Relaxed surfaces of WSi2O7 (P4bm)

Miller indices refer to the conventional cell with roughly a = 8.6 Å, c = 8.2 Å. A slab's termination, or an adsorbate's site, needn't be the most stable one. Unless it was free, the lattice is the bulk crystal's, which may come from another functional.

A (100) slab (56 O, 16 Si and 8 W atoms), relaxed in r2SCAN:
80
Lattice="8.1596 0 0 0 8.5796 0 0 0 31.0855" pbc="T T F"
O 2.284 1.095 6.483
O 6.208 1.112 6.543
W 2.329 0.713 8.122
W 6.485 0.707 8.153
O 0.081 0.664 8.266
O 1.974 7.414 8.294
O 6.201 7.413 8.325
O 4.066 0.647 8.48
O 1.933 2.279 9.13
O 6.229 2.244 9.216
O 4.074 6.323 9.414
O 1.896 4.933 9.522
O 6.247 4.927 9.537
Si 5.665 6.449 9.507
Si 2.478 6.451 9.491
Si 2.47 3.495 10.045
O 4.075 3.515 9.982
Si 5.672 3.495 10.077
O 2.064 7.257 10.847
O 6.076 7.248 10.868
O 2.052 3.241 11.596
O 6.103 3.266 11.631
Si 2.459 6.982 12.389
Si 5.656 6.989 12.405
O 4.059 6.913 12.537
O 1.861 5.556 12.819
O 6.273 5.574 12.852
O 1.881 8.142 13.335
O 6.228 8.164 13.337
O 0.019 3.689 13.369
W 2.262 3.802 13.406
W 6.464 3.795 13.415
O 3.99 3.888 13.447
O 2.015 2.051 14.045
O 6.09 2.075 14.061
O 4.056 0.492 14.523
Si 2.451 0.559 14.468
Si 5.653 0.578 14.472
O 1.894 4.447 15.168
O 6.254 4.458 15.18
O 1.894 0.157 15.917
O 6.254 0.168 15.905
Si 2.451 4.849 16.617
O 4.056 4.782 16.562
Si 5.653 4.868 16.614
O 2.015 6.341 17.04
O 6.09 6.365 17.024
O 3.99 8.178 17.638
O 6.228 3.874 17.749
O 0.019 7.979 17.716
W 2.262 8.092 17.679
W 6.464 8.084 17.671
O 1.881 3.852 17.75
O 6.273 1.284 18.234
O 1.861 1.266 18.267
O 4.059 2.624 18.548
Si 2.459 2.692 18.697
Si 5.656 2.699 18.681
O 2.052 7.53 19.489
O 6.103 7.556 19.454
O 2.064 2.967 20.238
O 6.076 2.958 20.218
Si 2.47 7.785 21.041
Si 5.672 7.785 21.008
O 4.075 7.804 21.104
O 6.247 0.637 21.548
O 1.896 0.643 21.564
Si 2.478 2.161 21.595
Si 5.665 2.159 21.578
O 4.074 2.033 21.672
O 6.229 6.534 21.869
O 1.933 6.569 21.956
O 4.066 4.937 22.606
O 1.974 3.125 22.792
O 6.201 3.123 22.76
O 0.081 4.954 22.82
W 6.485 4.997 22.933
W 2.329 5.002 22.963
O 6.208 5.402 24.543
O 2.284 5.385 24.602

A (001) slab (56 O, 16 Si and 8 W atoms), relaxed in r2SCAN with the first 36 atoms held:
80
Lattice="8.5796 0 0 0 8.5796 0 0 0 29.1764" pbc="T T F"
O 4.29 0 11.693
O 1.735 0.693 11.652
O 7.887 1.735 11.652
O 3.597 2.555 11.652
O 6.025 3.597 11.652
O 0 4.29 11.693
O 2.555 4.983 11.652
O 4.983 6.025 11.652
O 0.693 6.844 11.652
O 6.844 7.887 11.652
W 0 0 11.928
W 4.29 4.29 11.928
O 0 0 13.647
O 4.29 4.29 13.647
O 4.29 0 15.53
O 0 4.29 15.53
O 1.738 0.691 15.592
O 7.889 1.738 15.592
O 3.599 2.552 15.592
O 6.028 3.599 15.592
O 2.552 4.981 15.592
O 4.981 6.028 15.592
O 0.691 6.842 15.592
O 6.842 7.889 15.592
W 0 0 15.896
W 4.29 4.29 15.896
Si 3.219 1.07 16.089
Si 7.509 3.219 16.089
Si 1.07 5.36 16.089
Si 5.36 7.509 16.089
O 0 0 17.629
O 4.29 4.29 17.629
O 3.233 1.057 17.696
O 7.522 3.233 17.696
O 1.057 5.347 17.696
O 5.347 7.522 17.696
O 4.29 0 7.372
O 1.725 0.686 7.398
O 7.894 1.725 7.398
O 3.604 2.565 7.398
O 6.014 3.604 7.398
O 0 4.29 7.372
O 2.565 4.976 7.398
O 4.976 6.014 7.398
O 0.686 6.855 7.398
O 6.855 7.894 7.398
W 0 0 7.823
W 4.29 4.29 7.823
Si 3.213 1.077 7.93
Si 7.503 3.213 7.93
Si 1.077 5.366 7.93
Si 5.366 7.503 7.93
O 0 0 9.522
O 3.211 1.079 9.529
O 7.501 3.211 9.529
O 4.29 4.29 9.522
O 1.079 5.369 9.529
O 5.369 7.501 9.529
Si 3.213 1.077 11.159
Si 7.502 3.213 11.159
Si 1.077 5.367 11.159
Si 5.367 7.502 11.159
Si 3.209 1.081 19.317
Si 7.499 3.209 19.317
Si 1.081 5.371 19.317
Si 5.371 7.499 19.317
O 4.29 0 19.839
O 1.737 0.691 19.83
O 7.888 1.737 19.83
O 3.598 2.552 19.83
O 6.027 3.598 19.83
O 0 4.29 19.839
O 2.552 4.981 19.83
O 4.981 6.027 19.83
O 0.691 6.842 19.83
O 6.842 7.888 19.83
W 0 0 20.19
W 4.29 4.29 20.19
O 0 0 21.868
O 4.29 4.29 21.868

A (102) slab (84 O, 24 Si and 12 W atoms), relaxed in r2SCAN with the first 78 atoms held:
120
Lattice="8.5796 0 0 0 19.0005 0 0 0 30.6589" pbc="T T F"
O 1.057 10.086 11.753
O 1.738 4.978 11.854
O 1.735 14.54 11.979
O 4.29 4.327 12.094
Si 3.219 5.534 12.14
O 4.29 9.103 12.147
Si 5.364 12.723 12.271
O 4.29 13.932 12.314
O 6.842 3.73 12.447
W 0 4.484 12.424
W 0 14.033 12.526
O 6.844 13.288 12.574
O 7.522 8.177 12.661
O 0.691 2.784 12.897
O 0.693 12.347 13.021
Si 5.36 3.601 13.059
O 4.981 2.05 13.246
Si 1.074 10.788 13.191
O 4.983 11.607 13.373
O 3.233 6.212 13.596
O 2.552 1.104 13.696
O 2.555 10.666 13.821
O 0 0.453 13.936
Si 1.07 1.66 13.982
O 0 5.229 13.99
Si 7.506 8.849 14.114
O 0 14.771 14.078
O 0 10.058 14.156
W 4.29 0.61 14.267
O 6.028 18.857 14.289
O 6.025 9.414 14.416
W 4.29 10.159 14.368
O 5.347 4.302 14.504
O 3.599 17.911 14.739
O 3.597 8.473 14.864
Si 7.509 18.727 14.901
Si 3.216 6.914 15.034
O 7.889 17.176 15.088
O 7.887 7.733 15.216
O 1.057 2.338 15.438
O 1.738 16.23 15.538
O 1.735 6.792 15.663
O 4.29 1.355 15.832
O 4.29 15.579 15.778
Si 3.219 16.786 15.824
O 4.29 10.897 15.92
Si 5.364 4.975 15.956
O 4.29 6.184 15.998
O 6.842 14.982 16.131
W 0 15.737 16.109
W 0 6.284 16.21
O 7.522 0.428 16.346
O 6.844 5.54 16.258
O 0.691 14.037 16.581
O 0.693 4.599 16.706
Si 5.36 14.853 16.743
Si 1.074 3.04 16.876
O 4.981 13.302 16.931
O 4.983 3.859 17.058
O 3.233 17.464 17.28
O 2.552 12.356 17.38
O 2.555 2.918 17.505
O 0 11.705 17.62
Si 1.07 12.912 17.666
O 0 16.481 17.674
Si 7.506 1.1 17.798
O 0 2.31 17.84
O 0 7.023 17.762
O 6.028 11.108 17.974
W 4.29 11.862 17.951
O 6.025 1.666 18.1
W 4.29 2.41 18.052
O 5.347 15.555 18.188
O 3.597 0.725 18.548
Si 7.509 10.979 18.586
Si 3.216 18.166 18.718
O 7.889 9.428 18.773
O 7.887 18.985 18.9
O 3.407 14.306 7.208
O 1.393 12.818 8.235
Si 3.123 13.414 8.408
O 4.006 11.978 8.526
O 6.741 11.775 8.618
W 8.538 12.173 9.079
O 0.555 10.445 9.271
Si 5.26 11.424 9.334
O 5.053 9.787 9.529
O 2.596 8.869 9.951
O 3.108 13.88 9.959
O 0.072 8.11 10.294
Si 1.104 9.337 10.343
O 8.432 13.166 10.522
O 6.045 7.599 10.561
W 4.332 8.398 10.606
O 5.424 11.984 10.833
O 3.619 6.679 11.025
Si 7.516 7.439 11.234
O 3.592 16.311 11.232
O 7.869 5.866 11.337
Si 3.277 14.81 11.303
O 1.117 13.598 19.123
O 1.771 18.038 19.378
O 4.289 3.133 19.568
O 4.154 12.373 19.562
Si 5.428 16.33 19.593
O 4.368 17.517 19.637
O 7.338 11.881 19.924
O 6.909 16.728 19.965
W 0.049 17.573 19.965
O 0.807 15.851 20.44
Si 0.975 14.255 20.598
O 4.868 15.304 20.749
O 2.445 13.868 21.32
O 8.313 13.671 21.433
Si 7.355 12.317 21.488
O 0.022 18.298 21.476
O 5.719 12.873 21.722
W 4.263 13.958 21.769
O 7.707 11.285 22.587
O 4.258 14.574 23.331

A (102) slab (84 O, 24 Si and 12 W atoms), relaxed in r2SCAN with the first 74 atoms held:
120
Lattice="8.5796 0 0 0 19.0005 0 0 0 30.3095" pbc="T T F"
Si 3.219 5.534 11.79
O 4.29 9.103 11.798
Si 5.364 12.723 11.922
O 4.29 13.932 11.964
O 6.842 3.73 12.097
W 0 4.484 12.075
O 6.844 13.288 12.224
W 0 14.033 12.176
O 7.522 8.177 12.312
O 0.691 2.784 12.547
Si 5.36 3.601 12.709
O 0.693 12.347 12.672
Si 1.074 10.788 12.842
O 4.981 2.05 12.897
O 4.983 11.607 13.024
O 3.233 6.212 13.246
O 2.552 1.104 13.346
O 2.555 10.666 13.472
O 0 0.453 13.587
Si 1.07 1.66 13.632
O 0 5.229 13.64
O 0 14.771 13.728
Si 7.506 8.849 13.764
O 0 10.058 13.806
W 4.29 0.61 13.917
O 6.028 18.857 13.94
W 4.29 10.159 14.018
O 6.025 9.414 14.067
O 5.347 4.302 14.154
O 3.599 17.911 14.389
O 3.597 8.473 14.514
Si 7.509 18.727 14.552
Si 3.216 6.914 14.684
O 7.889 17.176 14.739
O 7.887 7.733 14.866
O 1.057 2.338 15.088
O 1.738 16.23 15.189
O 1.735 6.792 15.314
O 4.29 15.579 15.429
O 4.29 1.355 15.482
Si 3.219 16.786 15.475
Si 5.364 4.975 15.606
O 4.29 6.184 15.649
O 4.29 10.897 15.571
O 6.842 14.982 15.782
W 0 15.737 15.759
O 6.844 5.54 15.909
W 0 6.284 15.861
O 7.522 0.428 15.996
O 0.691 14.037 16.232
O 0.693 4.599 16.356
Si 5.36 14.853 16.394
Si 1.074 3.04 16.526
O 4.981 13.302 16.581
O 4.983 3.859 16.708
O 3.233 17.464 16.931
O 2.552 12.356 17.031
O 2.555 2.918 17.156
O 0 11.705 17.271
Si 1.07 12.912 17.317
O 0 16.481 17.325
Si 7.506 1.1 17.449
O 0 7.023 17.413
O 0 2.31 17.491
O 6.028 11.108 17.624
W 4.29 11.862 17.602
W 4.29 2.41 17.703
O 6.025 1.666 17.751
O 5.347 15.555 17.839
O 3.599 10.163 18.074
O 3.597 0.725 18.199
Si 7.509 10.979 18.236
Si 3.216 18.166 18.369
O 7.887 18.985 18.551
O 8.07 13.083 7.237
O 2.005 12.467 7.738
O 4.685 12.135 7.981
Si 3.382 13.029 8.161
W 0.143 12.132 8.503
O 0.884 10.342 8.665
O 7.069 11.243 8.901
O 4.914 9.753 9.14
Si 5.504 11.254 9.123
O 3.377 14.046 9.434
O 2.587 8.7 9.652
O 0.031 8.16 9.912
Si 1.116 9.358 9.913
O 0.376 13.038 9.966
O 6.05 7.618 10.197
W 4.306 8.344 10.285
O 5.122 12.02 10.485
O 3.675 6.613 10.666
Si 7.524 7.463 10.873
O 7.87 5.882 10.997
Si 3.103 14.226 10.996
O 8.006 15.271 11.112
O 1.728 4.978 11.436
O 1.111 10.091 11.351
O 4.281 4.316 11.734
O 1.843 14.736 11.654
O 0.928 13.529 18.788
O 1.733 18.001 18.997
O 4.376 12.658 19.138
O 4.29 3.145 19.213
Si 5.365 16.174 19.342
O 4.258 17.372 19.325
O 6.811 16.856 19.599
W 8.552 17.579 19.619
O 7.758 11.201 19.796
O 0.557 15.801 20.074
Si 1.119 14.331 20.186
O 5.146 14.992 20.397
Si 7.481 12.449 20.833
O 2.582 14.331 20.76
O 0.005 18.305 21.133
O 0.114 13.374 21.15
O 6.079 12.588 21.392
W 4.194 13.506 21.377
O 3.497 11.926 21.546
O 4.271 14.058 22.985

A (112) slab (112 O, 32 Si and 16 W atoms), relaxed in r2SCAN with the first 59 atoms held:
160
Lattice="12.1334 0 0 0 14.6219 0 0 0 28.2214" pbc="T T F"
W 0 0.793 11.789
W 6.067 0.793 11.789
W 0 8.166 11.882
W 6.067 8.166 11.882
O 7.784 0.009 11.951
O 10.416 0.009 11.951
Si 3.033 6.467 12.07
O 1.717 7.401 12.064
O 4.35 7.401 12.064
O 3.033 3.074 12.424
O 0.741 13.82 12.496
O 5.326 13.82 12.496
O 6.804 6.588 12.611
O 11.396 6.588 12.611
Si 9.1 14.262 12.798
Si 7.581 5.207 12.918
Si 10.619 5.207 12.918
O 0 1.76 13.227
O 6.067 1.76 13.227
O 3.033 12.693 13.178
O 9.1 12.693 13.178
O 0 9.126 13.308
O 6.067 9.126 13.308
O 3.033 5.518 13.38
O 9.1 5.518 13.38
Si 1.52 13.006 13.643
Si 4.547 13.006 13.643
Si 3.033 3.947 13.765
O 0.741 11.636 13.964
O 5.326 11.636 13.964
O 9.1 0.521 14.141
O 6.804 4.403 14.08
O 11.396 4.403 14.08
O 7.784 10.826 14.51
O 10.416 10.826 14.51
Si 9.1 11.75 14.487
O 1.717 3.59 14.627
O 4.35 3.59 14.627
O 1.538 13.902 14.975
O 4.528 13.902 14.975
W 0 10.381 15.175
W 6.067 10.381 15.175
W 0 3.132 15.268
W 6.067 3.132 15.268
O 1.717 9.597 15.336
O 4.349 9.597 15.336
O 7.783 2.367 15.45
O 10.417 2.367 15.45
Si 9.1 1.433 15.456
O 9.1 12.661 15.81
O 6.807 8.786 15.881
O 11.393 8.786 15.881
O 0.737 1.554 15.997
O 5.33 1.554 15.997
Si 3.033 9.228 16.183
Si 1.515 0.173 16.303
Si 4.552 0.173 16.303
O 3.033 7.659 16.564
O 9.1 7.659 16.564
O 0.501 12.471 6.331
O 5.566 12.471 6.331
O 9.1 8.461 7.137
O 7.782 10.768 7.179
O 10.418 10.768 7.179
O 7.688 6.257 7.611
O 10.512 6.257 7.611
W 6.123 11.528 7.633
W 12.077 11.528 7.633
Si 9.1 9.986 7.705
Si 9.1 7.036 7.924
O 1.188 10.173 7.981
O 4.878 10.173 7.981
O 0.766 7.575 8.084
O 5.301 7.575 8.084
O 1.695 5.098 8.483
O 4.372 5.098 8.483
W 6.089 5.897 8.62
W 12.111 5.897 8.62
Si 1.444 8.837 8.883
Si 4.623 8.837 8.883
O 6.805 4.199 9.048
O 11.395 4.199 9.048
O 3.033 8.589 9.028
O 6.282 12.561 8.983
O 11.918 12.561 8.983
O 9.1 9.929 9.321
Si 3.033 4.721 9.363
O 9.1 7.316 9.518
O 9.1 3.119 9.762
O 3.033 3.164 9.778
Si 7.581 3.388 10.244
Si 10.62 3.388 10.244
O 6.284 6.509 10.188
O 11.917 6.509 10.188
O 0.73 9.054 10.32
O 5.336 9.054 10.32
Si 9.1 8.696 10.387
O 6.815 1.991 10.501
O 11.385 1.991 10.501
O 3.033 5.622 10.688
O 1.704 1.243 11.05
O 4.363 1.243 11.05
Si 3.033 2.177 11.088
O 7.77 8.73 11.27
O 10.43 8.73 11.27
O 7.574 4.311 11.556
O 10.626 4.311 11.556
O 0.003 11.345 16.58
O 6.064 11.345 16.58
O 9.1 0.433 16.688
O 3.033 0.55 16.696
O 6.105 4.082 16.683
O 12.095 4.082 16.683
Si 7.599 8.03 17.083
Si 10.601 8.03 17.083
Si 9.1 13.53 17.174
O 6.808 6.66 17.415
O 11.392 6.66 17.415
O 3.033 10.126 17.513
O 0.77 14.021 17.473
O 5.297 14.021 17.473
O 9.1 2.823 17.732
O 1.729 5.763 17.83
O 4.337 5.763 17.83
Si 3.033 6.695 17.86
O 7.77 13.235 18.013
O 10.43 13.235 18.013
O 7.624 8.991 18.349
O 10.577 8.991 18.349
Si 9.1 4.078 18.576
W 0.05 5.474 18.669
W 6.016 5.474 18.669
Si 3.033 11.082 18.818
O 1.708 11.974 18.848
O 4.359 11.974 18.848
W 6.078 12.805 18.76
W 12.122 12.805 18.76
O 7.797 4.853 19.049
O 10.403 4.853 19.049
O 3.033 7.613 19.21
O 0.699 3.805 19.366
O 5.368 3.805 19.366
O 6.866 11.243 19.425
O 11.334 11.243 19.425
Si 7.553 9.803 19.769
Si 10.647 9.803 19.769
O 0.285 6.457 20.01
O 5.782 6.457 20.01
O 3.033 3.056 20.086
O 3.033 10.082 20.125
O 0.016 13.775 20.126
O 6.05 13.775 20.126
O 9.1 10.058 20.206
Si 1.464 2.891 20.423
Si 4.603 2.891 20.423
Si 3.033 8.536 20.532
O 6.627 9.059 20.83
O 11.573 9.059 20.83
O 0.859 2.047 21.521
O 5.207 2.047 21.521

A (111) slab (84 O, 24 Si and 12 W atoms), relaxed in r2SCAN with the first 48 atoms held:
120
Lattice="11.8402 0 0 5.6232 10.4196 0 0 0 29.3455" pbc="T T F"
Si 8.702 8.725 12.017
O 0.688 1.269 12.163
O 3.449 2.058 12.239
O 10.175 5.213 12.163
O 12.181 7.268 12.239
O 6.113 2.785 12.401
O 14.085 9.266 12.401
Si 3.735 5.761 12.539
O 9.42 7.62 12.949
O 8.071 9.881 12.949
O 8.005 1.244 13.42
O 4.896 6.454 13.42
O 14.478 5.106 13.513
W 1.755 1.047 13.705
W 10.487 6.257 13.705
Si 6.843 2.314 13.754
Si 14.018 10.133 13.754
O 13.284 2.86 14.132
O 11.934 5.122 14.132
Si 13.363 4.441 14.448
O 7.461 3.589 14.514
O 15.434 10.071 14.514
O 0.571 0.34 14.731
O 5.746 1.637 14.712
O 9.302 5.55 14.731
O 12.901 9.489 14.712
O 3.203 1.053 14.918
O 11.179 7.528 14.918
Si 5.286 6.686 14.969
O 6.702 5.999 15.297
O 5.354 8.259 15.297
Si 4.631 0.999 15.667
Si 11.811 8.811 15.667
O 4.17 6.02 15.912
O 13.757 4.676 16
O 10.649 9.886 16
W 7.752 4.626 16.073
W 16.484 9.835 16.073
O 10.57 1.242 16.486
O 9.221 3.502 16.486
Si 3.079 5.369 16.886
O 4.552 1.858 17.031
O 12.528 8.333 17.031
O 6.558 3.913 17.107
O 15.29 9.123 17.107
O 8.462 5.911 17.27
O 6.113 9.849 17.27
Si 9.952 2.406 17.408
O 15.919 9.807 7.433
O 7.556 4.241 7.54
O 11.836 6.222 7.457
O 2.233 1.468 8.188
O 13.526 4.296 8.293
Si 2.854 0.051 8.52
O 10.041 10.267 8.62
Si 12.444 5.516 8.723
O 7.602 9.2 8.732
Si 2.18 2.958 9.015
W 7.327 4.796 9.12
O 6.981 6.619 9.054
W 15.72 10.007 9.121
O 9.009 0.934 9.277
O 3.678 2.994 9.597
O 11.298 4.829 9.683
Si 6.741 8.119 9.709
O 11.583 0.68 9.8
O 13.118 6.576 9.773
O 5.25 8.536 9.781
O 14.551 8.733 9.795
O 6.067 3.839 9.859
Si 10.855 10.085 10.093
O 8.793 4.461 10.153
O 12.093 9.133 10.223
O 13.059 2.766 10.266
O 5.456 1.2 10.519
Si 11.859 1.855 10.817
Si 10.29 4.335 10.795
O 9.658 9.506 11.009
W 13.402 7.906 11.076
O 7.545 8.038 11.127
W 4.66 2.778 11.199
O 10.613 2.811 11.215
O 4.347 4.579 11.653
O 14.881 6.871 11.656
O 3.813 4.301 17.837
O 14.252 6.551 17.756
O 8.655 1.627 17.973
O 7.951 8.338 17.97
W 5.083 3.021 18.405
Si 8.457 6.919 18.484
W 13.777 8.192 18.534
O 10.961 2.771 18.64
Si 6.787 9.243 18.566
O 6.215 1.601 18.957
O 9.947 7.255 19.031
Si 7.761 1.207 19.211
O 13.488 9.978 19.228
O 2.008 0.008 19.384
O 3.742 2.373 19.649
O 5.853 4.209 19.607
O 7.455 6.389 19.601
O 12.504 7.373 19.626
O 5.789 8.568 19.579
O 15.184 7.927 19.672
O 9.604 4.842 19.788
O 12.159 4.696 20.03
Si 11.418 3.247 20.135
W 11.06 6.231 20.104
W 2.416 1.412 20.43
O 8.214 2.273 20.369
Si 6.535 5.429 20.492
O 12.672 2.289 20.619
Si 4.741 7.944 20.704
Si 8.864 3.719 20.785
O 5.318 6.37 20.967
O 10.325 3.159 21.352
O 7.617 4.584 21.436
O 10.765 6.61 21.717
O 2.947 0.909 21.95
O 16.283 8.779 21.947

A (112) slab (112 O, 32 Si and 16 W atoms), relaxed in r2SCAN with the first 94 atoms held:
160
Lattice="12.1334 0 0 0 14.6219 0 0 0 31.0831" pbc="T T F"
O 1.538 9.349 11.766
O 4.528 9.349 11.766
W 0 5.827 11.966
W 6.067 5.827 11.966
O 1.717 5.043 12.127
O 4.349 5.043 12.127
W 0 13.201 12.059
W 6.067 13.201 12.059
Si 9.1 11.502 12.247
O 7.783 12.435 12.241
O 10.417 12.435 12.241
O 9.1 8.108 12.601
O 6.807 4.233 12.672
O 11.393 4.233 12.672
O 0.737 11.622 12.788
O 5.33 11.622 12.788
Si 3.033 4.674 12.974
Si 1.515 10.241 13.094
Si 4.552 10.241 13.094
O 3.033 3.106 13.355
O 9.1 3.106 13.355
O 0 6.794 13.404
O 6.067 6.794 13.404
O 0 14.16 13.485
O 6.067 14.16 13.485
O 3.033 10.553 13.557
O 9.1 10.553 13.557
Si 7.586 3.418 13.819
Si 10.614 3.418 13.819
Si 9.1 8.981 13.942
O 6.807 2.049 14.141
O 11.393 2.049 14.141
O 3.033 5.555 14.318
O 0.737 9.437 14.257
O 5.33 9.437 14.257
O 1.717 1.238 14.686
O 4.349 1.238 14.686
Si 3.033 2.162 14.664
O 7.783 8.624 14.804
O 10.417 8.624 14.804
O 7.605 4.314 15.152
O 10.595 4.314 15.152
W 0 0.793 15.351
W 6.067 0.793 15.351
W 0 8.166 15.444
W 6.067 8.166 15.444
O 7.784 0.009 15.513
O 10.416 0.009 15.513
Si 3.033 6.467 15.632
O 1.717 7.401 15.626
O 4.35 7.401 15.626
O 3.033 3.074 15.986
O 0.741 13.82 16.058
O 5.326 13.82 16.058
O 6.804 6.588 16.173
O 11.396 6.588 16.173
Si 9.1 14.262 16.36
Si 7.581 5.207 16.48
Si 10.619 5.207 16.48
O 3.033 12.693 16.74
O 9.1 12.693 16.74
O 0 1.76 16.789
O 6.067 1.76 16.789
O 3.033 5.518 16.942
O 9.1 5.518 16.942
O 0 9.126 16.87
O 6.067 9.126 16.87
Si 1.52 13.006 17.205
Si 4.547 13.006 17.205
Si 3.033 3.947 17.327
O 0.741 11.636 17.526
O 5.326 11.636 17.526
O 6.804 4.403 17.643
O 11.396 4.403 17.643
O 9.1 0.521 17.703
Si 9.1 11.75 18.049
O 7.784 10.826 18.072
O 10.416 10.826 18.072
O 1.717 3.59 18.189
O 4.35 3.59 18.189
O 1.538 13.902 18.537
O 4.528 13.902 18.537
W 0 10.381 18.737
W 6.067 10.381 18.737
W 0 3.132 18.83
W 6.067 3.132 18.83
O 1.717 9.597 18.898
O 4.349 9.597 18.898
Si 9.1 1.433 19.018
O 7.783 2.367 19.012
O 10.417 2.367 19.012
O 6.807 8.786 19.443
O 11.393 8.786 19.443
O 9.1 12.661 19.372
O 6.797 12.006 7.434
O 11.403 12.006 7.434
O 1.645 11.077 7.59
O 4.422 11.077 7.59
Si 3.033 11.106 8.265
W 6.206 10.91 8.597
W 11.994 10.91 8.597
O 7.764 9.879 8.767
O 10.436 9.879 8.767
O 0.915 9.233 9.179
O 5.152 9.233 9.179
Si 9.1 9.624 9.624
O 3.033 11.614 9.798
O 9.1 8.046 9.991
O 3.033 7.966 10.122
O 0.011 11.794 10.072
O 6.056 11.794 10.072
Si 1.516 8.445 10.415
Si 4.551 8.445 10.415
O 0.681 7.053 10.735
O 5.386 7.053 10.735
Si 3.033 12.822 10.827
O 6.584 14.349 10.873
O 11.616 14.349 10.873
O 9.1 10.522 10.951
O 7.793 6.185 11.303
O 10.407 6.185 11.303
Si 9.1 7.143 11.3
O 1.77 13.516 11.298
O 4.297 13.516 11.298
O 0.785 1.562 19.56
O 5.282 1.562 19.56
Si 1.519 0.198 19.85
Si 4.548 0.198 19.85
Si 3.033 9.367 19.97
O 6.091 4.074 20.232
O 12.109 4.074 20.232
O 3.033 0.36 20.397
O 9.1 0.462 20.369
O 6.42 11.177 20.351
O 11.78 11.177 20.351
O 9.1 7.805 20.595
O 3.033 7.981 20.617
Si 7.664 8.535 20.722
Si 10.537 8.535 20.722
Si 9.1 13.526 20.709
O 3.033 10.77 20.869
O 0.623 14.101 21.014
O 5.444 14.101 21.014
O 9.1 10.802 21.272
O 7.787 12.954 21.547
O 10.413 12.954 21.547
Si 7.526 11.127 21.702
Si 10.675 11.127 21.702
O 7.292 9.379 21.971
O 10.908 9.379 21.971
Si 3.033 11.134 22.484
W 0.24 13.151 22.552
W 5.826 13.151 22.552
O 1.822 12.333 22.662
O 4.244 12.333 22.662
O 6.738 11.535 23.056
O 11.462 11.535 23.056
O 3.033 10.064 23.561
O 0.134 14.235 23.836
O 5.932 14.235 23.836

A (101) slab (112 O, 32 Si and 16 W atoms), relaxed in r2SCAN with the first 82 atoms held:
160
Lattice="11.8402 0 0 0 17.1592 0 0 0 29.3096" pbc="T T F"
W 4.088 4.29 11.744
O 9.923 4.29 11.655
W 4.088 12.869 11.744
O 9.923 12.869 11.655
W 10.085 0 11.825
W 10.085 8.58 11.825
O 3.378 2.552 12
Si 8.761 3.216 11.991
O 3.378 11.131 12
Si 8.761 11.796 11.991
O 9.393 1.735 12.103
O 9.393 10.315 12.103
O 6.094 7.522 12.32
O 6.094 16.102 12.32
Si 3.446 1.07 12.622
Si 3.446 9.65 12.622
O 2.619 4.981 12.722
O 2.619 13.56 12.722
O 8.637 7.887 12.821
O 8.637 16.466 12.821
O 5.282 4.29 13
O 5.282 12.869 13
O 11.269 0 13.071
O 11.269 8.58 13.071
O 2.03 0.691 13.283
O 2.03 9.27 13.283
O 8.044 3.597 13.386
O 8.044 12.177 13.386
Si 7.209 7.506 13.468
Si 7.209 16.085 13.468
O 4.562 1.057 13.777
O 4.562 9.637 13.777
O 1.271 6.842 14.004
O 1.271 15.421 14.004
Si 1.888 5.36 14.103
O 7.288 6.025 14.104
Si 1.888 13.94 14.103
O 7.288 14.605 14.104
O 0.727 4.29 14.435
O 0.727 12.869 14.435
O 6.815 0 14.611
O 6.815 8.58 14.611
W 0.979 0 14.7
W 0.979 8.58 14.7
W 6.976 4.29 14.781
W 6.976 12.869 14.781
Si 5.653 1.074 14.948
Si 5.653 9.653 14.948
O 0.27 1.738 14.956
O 0.27 10.318 14.956
O 6.284 2.555 15.059
O 6.284 11.134 15.059
O 2.986 5.347 15.276
O 2.986 13.927 15.276
Si 0.337 3.219 15.578
Si 0.337 11.799 15.578
O 11.351 7.889 15.678
O 11.351 16.468 15.678
O 5.529 4.983 15.777
O 5.529 13.562 15.777
O 2.174 0 15.956
O 8.161 4.29 16.027
O 2.174 8.58 15.956
O 8.161 12.869 16.027
O 10.761 3.599 16.239
O 10.761 12.179 16.239
O 4.935 0.693 16.342
O 4.935 9.272 16.342
Si 4.1 5.364 16.424
Si 4.1 13.943 16.424
O 1.453 3.233 16.733
O 1.453 11.812 16.733
O 10.002 6.028 16.961
O 10.002 14.607 16.961
O 4.18 6.844 17.06
Si 10.62 7.509 17.059
O 4.18 15.424 17.06
Si 10.62 16.089 17.059
O 9.459 0 17.391
O 9.459 8.58 17.391
W 9.711 4.29 17.657
W 9.711 12.869 17.657
O 7.609 0.322 7.337
O 7.638 9.15 7.466
O 7.3 6.599 7.981
O 7.201 15.043 8.134
O 7.013 3.934 8.426
O 7.058 12.355 8.422
Si 7.842 5.267 8.509
Si 7.821 13.724 8.582
W 7.159 16.984 8.914
W 7.187 8.43 8.955
O 9.269 5.244 9.244
O 9.293 13.764 9.225
O 6.563 1.524 9.512
O 5.577 7.658 9.648
O 6.527 10.037 9.739
O 5.544 16.298 9.656
Si 6.515 3.076 9.78
Si 6.505 11.61 9.825
O 8.524 8.074 10.017
O 8.508 16.685 9.974
O 5.075 3.618 10.216
O 5.074 12.209 10.205
O 10.913 0.586 10.421
O 10.912 9.165 10.419
Si 9.952 5.5 10.682
Si 9.967 14.056 10.658
O 7.66 3.495 10.827
O 7.658 12.125 10.832
O 4.301 6.008 11.04
O 4.308 14.587 11.036
O 10.698 6.732 11.135
O 10.673 15.315 11.095
Si 4.975 7.491 11.151
Si 4.968 16.074 11.158
O 3.85 0.027 11.448
O 3.864 8.613 11.439
O 3.696 12.843 17.529
O 3.597 4.329 17.601
O 8.82 2.484 17.836
W 3.905 8.603 17.805
O 8.765 11.043 17.765
W 3.993 17.136 17.826
Si 2.543 3.121 17.911
Si 9.872 1.385 17.992
O 3.338 1.742 17.954
O 3.142 10.31 18.045
Si 2.498 11.825 17.986
O 11.709 7.69 18.226
O 11.703 16.169 18.245
Si 9.486 9.83 18.328
O 11.301 1.642 18.545
O 8.337 4.853 18.532
O 8.36 13.419 18.583
O 2.443 7.824 18.75
O 2.467 16.481 18.652
O 10.953 4.294 18.893
O 10.938 12.599 18.867
O 5.086 8.611 19
O 5.156 17.115 19.042
O 1.657 3.003 19.299
Si 1.02 7.422 19.334
O 1.792 12.213 19.351
Si 1.043 16.244 19.362
O 10.285 9.748 19.692
Si 0.493 1.967 19.829
O 0.966 5.956 19.919
O 1.093 14.87 20.135
O 0.867 0.457 20.249
O 0.645 8.54 20.508
Si 11.675 9.878 20.508
W 0.733 13.139 20.869
O 11.562 2.78 20.962
W 11.827 4.708 21.014
O 0.23 11.131 21.253
O 10.391 5.473 21.504
O 11.048 13.533 21.547
O 1.803 13.175 22.185
O 0.988 4.775 22.385
